Relaxed structures: Fm-3m Al(100) on F-43m AlP(100)

4 cells of Al(100) on 2 of AlP(100), with [01-1] along [001]; the film is strained by −2.9% and −2.9% in the plane and +3.3% along its normal. The learned potential PET-MAD placed the film on the substrate, for up to three pairs of terminations. DFT then relaxed up to 6 Å on each side of the interface, with the rest of the substrate held and the rest of the film rigid, and the same atoms of each slab alone.

The interface (Al38P14), relaxed in r2SCAN+rVV10:
52
Lattice="3.8633 3.8633 0 -3.8633 3.8633 0 0 0 43.2" pbc="T T F"
P -1.929 3.616 6.872
P 1.932 4.116 6.873
Al -1.928 5.798 6.9
Al -3.862 3.863 8.28
Al 0 3.86 8.283
P 0.017 1.929 9.673
P -0.017 5.794 9.67
Al -1.929 5.796 11.048
Al 1.932 5.794 11.023
P -1.932 3.863 12.4
P 1.932 3.863 12.4
Al 0 0 13.766
Al 0 3.863 13.766
P 0 1.932 15.132
P 0 5.795 15.132
Al -1.932 1.932 16.497
Al 1.932 1.932 16.497
P -1.932 3.863 17.863
P 1.932 3.863 17.863
Al 0 0 19.24
Al 0 3.863 19.217
P 0 1.95 20.594
P 0 5.776 20.594
Al -1.932 1.931 21.966
Al 1.932 1.931 21.966
P -2.14 3.863 23.321
P 2.139 3.863 23.321
Al 0 3.863 24.179
Al -2.212 3.863 25.817
Al 2.213 3.862 25.817
Al 0 2.121 26.185
Al 0.001 5.604 26.185
Al -1.931 1.931 28.057
Al -3.863 3.862 28.072
Al -1.931 5.794 28.057
Al 0.001 3.862 28.206
Al 0.001 1.907 30.205
Al -1.93 3.862 30.152
Al 1.932 3.862 30.152
Al 0.001 5.818 30.205
Al -1.931 1.931 32.225
Al -3.862 3.862 32.225
Al 0.001 3.862 32.225
Al -1.931 5.794 32.225
Al 0 1.93 34.29
Al -1.931 3.861 34.29
Al 1.932 3.861 34.29
Al 0 5.793 34.29
Al 0.002 3.86 36.362
Al -1.93 5.791 36.362
Al 1.934 5.791 36.362
Al 0.002 7.723 36.362

The strained slab of Fm-3m Al(100) alone (Al24), relaxed in r2SCAN+rVV10:
24
Lattice="3.8633 3.8633 0 -3.8633 3.8633 0 0 0 24" pbc="T T F"
Al 0.007 1.931 6.86
Al -1.927 3.861 6.86
Al 1.938 3.863 6.86
Al 0.004 5.793 6.86
Al -1.926 1.93 8.9
Al -3.858 3.862 8.9
Al 0.005 3.862 8.9
Al -1.926 5.794 8.9
Al 0.005 1.93 10.965
Al -1.927 3.862 10.965
Al 1.937 3.862 10.965
Al 0.005 5.794 10.965
Al -1.927 1.93 13.026
Al -3.859 3.862 13.026
Al 0.004 3.862 13.026
Al -1.927 5.794 13.026
Al 0.004 1.929 15.091
Al -1.928 3.861 15.091
Al 1.935 3.861 15.091
Al 0.004 5.793 15.091
Al -1.926 1.928 17.163
Al -3.858 3.859 17.163
Al 0.005 3.859 17.163
Al -1.926 5.791 17.163

The interface (Al38P14), relaxed in r2SCAN+rVV10:
52
Lattice="3.8633 3.8633 0 -3.8633 3.8633 0 0 0 44.8" pbc="T T F"
P -1.93 3.85 6.879
Al -3.37 3.862 8.571
Al -0.495 3.865 8.575
P 0.002 1.931 9.844
P -0.004 5.797 9.846
Al 1.932 1.963 11.226
Al 1.933 5.763 11.222
P -1.931 3.861 12.563
P 1.931 3.864 12.602
Al 0 0 13.943
Al 0 3.863 13.943
P 0 1.932 15.309
P 0 5.795 15.309
Al -1.932 1.932 16.675
Al 1.932 1.932 16.675
P -1.932 3.863 18.041
P 1.932 3.863 18.041
Al 0 0 19.407
Al 0 3.863 19.407
P -0.026 1.932 20.762
P 0.02 5.795 20.779
Al 1.916 1.931 22.085
Al -1.92 1.931 22.179
P 1.921 3.809 23.497
P -1.942 3.917 23.497
Al -0.01 4.004 24.863
Al -0.01 7.587 24.864
P -0.5 1.932 26.125
Al 0.898 5.795 26.613
Al 1.504 1.935 27.714
Al -0.483 3.873 27.744
Al 3.385 3.857 27.744
Al -2.359 3.867 29.694
Al 1.504 3.867 29.692
Al -0.458 1.935 29.764
Al -0.37 5.798 29.761
Al 1.517 1.935 31.762
Al -0.428 3.857 31.796
Al 3.434 3.876 31.796
Al 1.497 5.798 31.805
Al -0.425 1.935 33.851
Al -2.356 3.867 33.851
Al 1.507 3.867 33.851
Al -0.425 5.798 33.851
Al 1.506 1.934 35.916
Al -0.425 3.866 35.916
Al 3.438 3.865 35.916
Al 1.506 5.797 35.916
Al -0.424 1.932 37.988
Al -2.355 3.864 37.988
Al 1.508 3.864 37.988
Al -0.424 5.796 37.988
